Relaxed structures from a DFT study of one CO molecule on free-standing monolayer h-BN with a four-atom hole (one N and its three neighbours) whose 6 rim atoms are replaced by O

They can include metastable forms, forms that only their symmetry keeps from distorting, and reference structures, such as a clean host or a free molecule. Many lattices were held, and may come from another functional. Learned potentials proposed many of the starting structures, and made any amorphous part.

A sheet (33 B, 1 C, 29 N and 7 O atoms), relaxed in r2SCAN+rVV10:
70
Lattice="14.9898 0 0 -7.4949 12.9816 0 0 0 14" pbc="T T F"
O 6.14 10.834 5.747
N 9.996 0.016 5.845
B 11.275 0.693 5.816
N 11.302 2.149 5.828
N 8.756 2.183 5.849
O -1.205 2.274 5.822
O 1.2 2.275 5.811
B -0.002 2.942 5.831
B 2.434 2.9 5.839
B 10.028 2.885 5.842
B 12.55 2.9 5.833
N 4.984 4.338 5.847
N 7.492 4.349 5.846
N 10 4.338 5.849
B 6.24 5.072 5.844
B 8.743 5.072 5.849
N 6.248 6.527 5.839
B 4.995 7.239 5.844
B 7.492 7.277 5.842
N 4.991 8.684 5.831
N 7.492 8.749 5.834
B 3.733 9.389 5.847
B 6.217 9.454 5.804
N 3.719 10.825 5.836
B 4.962 11.542 5.789
O 4.94 12.918 5.777
N 4.988 0.016 5.883
N 7.492 0.024 5.877
B 3.708 0.694 5.875
B 6.237 0.742 5.874
B 8.747 0.742 5.858
N 3.682 2.149 5.853
N 6.228 2.183 5.859
B 4.956 2.885 5.853
B 7.492 2.904 5.851
N -2.493 4.348 5.855
N 2.487 4.348 5.853
N -0.003 4.378 5.859
B -1.253 5.084 5.868
B 1.248 5.084 5.864
B 3.74 5.066 5.853
B 11.244 5.066 5.859
N -3.753 6.512 5.873
N -1.254 6.52 5.886
N 1.247 6.52 5.879
N 3.746 6.512 5.857
N 8.736 6.527 5.852
B -2.503 7.233 5.887
B -0.003 7.237 5.889
B 2.496 7.233 5.871
B 9.988 7.24 5.867
N -4.998 8.684 5.878
N -2.496 8.672 5.897
N -0.003 8.676 5.896
N 2.489 8.672 5.872
B -3.74 9.389 5.891
B -1.249 9.396 5.899
B 1.243 9.396 5.885
B 8.765 9.454 5.867
O -6.149 10.837 5.892
N -3.726 10.826 5.894
N -1.245 10.838 5.897
N 1.239 10.838 5.881
B -4.969 11.544 5.891
B -2.488 11.556 5.893
B -0.003 11.563 5.887
B 2.483 11.555 5.855
O -4.946 12.918 5.888
O 0.164 0.515 8.223
C 6.941 12.618 8.253

A sheet (33 B, 1 C, 29 N and 7 O atoms), relaxed in r2SCAN+rVV10:
70
Lattice="14.9898 0 0 -7.4949 12.9816 0 0 0 14" pbc="T T F"
N 4.985 0.005 5.829
B 3.705 0.682 5.807
B 6.233 0.731 5.845
N 3.678 2.139 5.825
N 6.224 2.173 5.843
O -1.209 2.264 5.825
O 1.195 2.263 5.834
B -0.008 2.931 5.845
B 2.43 2.89 5.838
B 4.952 2.874 5.839
N 4.98 4.327 5.85
N 7.488 4.338 5.849
N 8.732 6.516 5.844
B 9.985 7.229 5.849
B 7.488 7.266 5.847
N -5.001 8.673 5.833
N 7.488 8.738 5.839
B -3.743 9.378 5.844
B 8.763 9.443 5.809
O -6.151 10.824 5.755
N -3.729 10.814 5.827
B -4.973 11.531 5.786
B -2.493 11.544 5.842
O -4.95 12.907 5.771
N 7.488 0.013 5.862
N 9.992 0.005 5.881
B 8.743 0.731 5.868
B 11.272 0.683 5.877
N 11.298 2.139 5.861
N 8.752 2.173 5.861
B 7.488 2.893 5.852
B 10.024 2.874 5.861
B 12.546 2.89 5.852
N -2.498 4.337 5.867
N 2.483 4.337 5.861
N 9.995 4.327 5.857
N -0.007 4.367 5.873
B -1.258 5.073 5.879
B 1.244 5.073 5.879
B 3.736 5.055 5.863
B 6.236 5.061 5.852
B 8.739 5.061 5.851
B 11.239 5.056 5.865
N -1.258 6.509 5.892
N 1.243 6.509 5.896
N 3.742 6.501 5.879
N 6.244 6.516 5.857
N 11.233 6.501 5.866
B -2.507 7.223 5.878
B -0.007 7.226 5.897
B 2.493 7.222 5.892
B 4.991 7.229 5.872
N -2.5 8.661 5.872
N -0.007 8.666 5.895
N 2.486 8.661 5.898
N 4.987 8.674 5.882
B -1.253 9.385 5.881
B 1.239 9.385 5.896
B 3.73 9.379 5.893
B 6.214 9.443 5.871
N -1.249 10.827 5.869
N 1.235 10.827 5.89
N 3.716 10.815 5.894
O 6.139 10.826 5.895
B 2.479 11.545 5.889
B 4.959 11.533 5.892
B -0.007 11.552 5.875
O 4.937 12.908 5.887
O -0.177 0.451 8.194
C -6.898 12.604 8.245

A sheet (33 B, 1 C, 29 N and 7 O atoms), relaxed in r2SCAN+rVV10:
70
Lattice="14.9898 0 0 -7.4949 12.9816 0 0 0 14" pbc="T T F"
C 7.58 12.214 5.733
O -0.043 0.324 6.015
N 7.496 -0.001 8.22
B 3.712 0.669 8.234
B 6.241 0.717 8.226
B 8.75 0.717 8.222
B 11.279 0.669 8.224
N 3.686 2.125 8.237
N 11.306 2.125 8.233
N 6.232 2.159 8.228
N 8.759 2.159 8.226
B 0.001 2.916 8.248
B 2.437 2.876 8.241
B 4.96 2.861 8.23
B 7.496 2.879 8.226
B 10.031 2.861 8.228
B 12.554 2.876 8.241
N -2.49 4.323 8.222
N 2.491 4.323 8.221
N 4.988 4.313 8.224
N 7.496 4.324 8.224
N 10.003 4.313 8.224
N 0.001 4.352 8.216
B 3.744 5.041 8.217
B 6.244 5.047 8.222
B 8.747 5.047 8.223
B 11.247 5.041 8.218
B -1.25 5.059 8.211
B 1.251 5.059 8.21
N -1.25 6.495 8.199
N 1.251 6.495 8.196
N 3.75 6.487 8.207
N 6.252 6.502 8.217
N 8.739 6.502 8.22
N 11.241 6.487 8.211
B -2.499 7.208 8.203
B 0.001 7.212 8.195
B 2.5 7.208 8.199
B 4.999 7.215 8.21
B 9.992 7.215 8.216
B 7.496 7.252 8.219
N -2.492 8.646 8.204
N 2.493 8.646 8.197
N -4.993 8.659 8.22
N 0.001 8.651 8.195
N 4.995 8.66 8.208
N 7.496 8.724 8.221
B -3.735 9.364 8.217
B -1.245 9.371 8.202
B 1.247 9.371 8.198
B 3.737 9.364 8.205
B 6.222 9.429 8.214
B 8.77 9.429 8.228
O -6.143 10.812 8.245
N -3.721 10.8 8.226
N -1.241 10.812 8.21
N 1.243 10.812 8.205
N 3.723 10.8 8.211
O 6.145 10.812 8.216
B -4.964 11.518 8.238
B -2.484 11.531 8.221
B 0.001 11.538 8.212
B 2.486 11.531 8.211
B 4.965 11.519 8.217
O -4.942 12.893 8.234
O 4.944 12.893 8.216
N -2.503 12.973 8.228
N 2.504 12.973 8.219
O 1.203 2.25 8.264
O -1.202 2.25 8.267
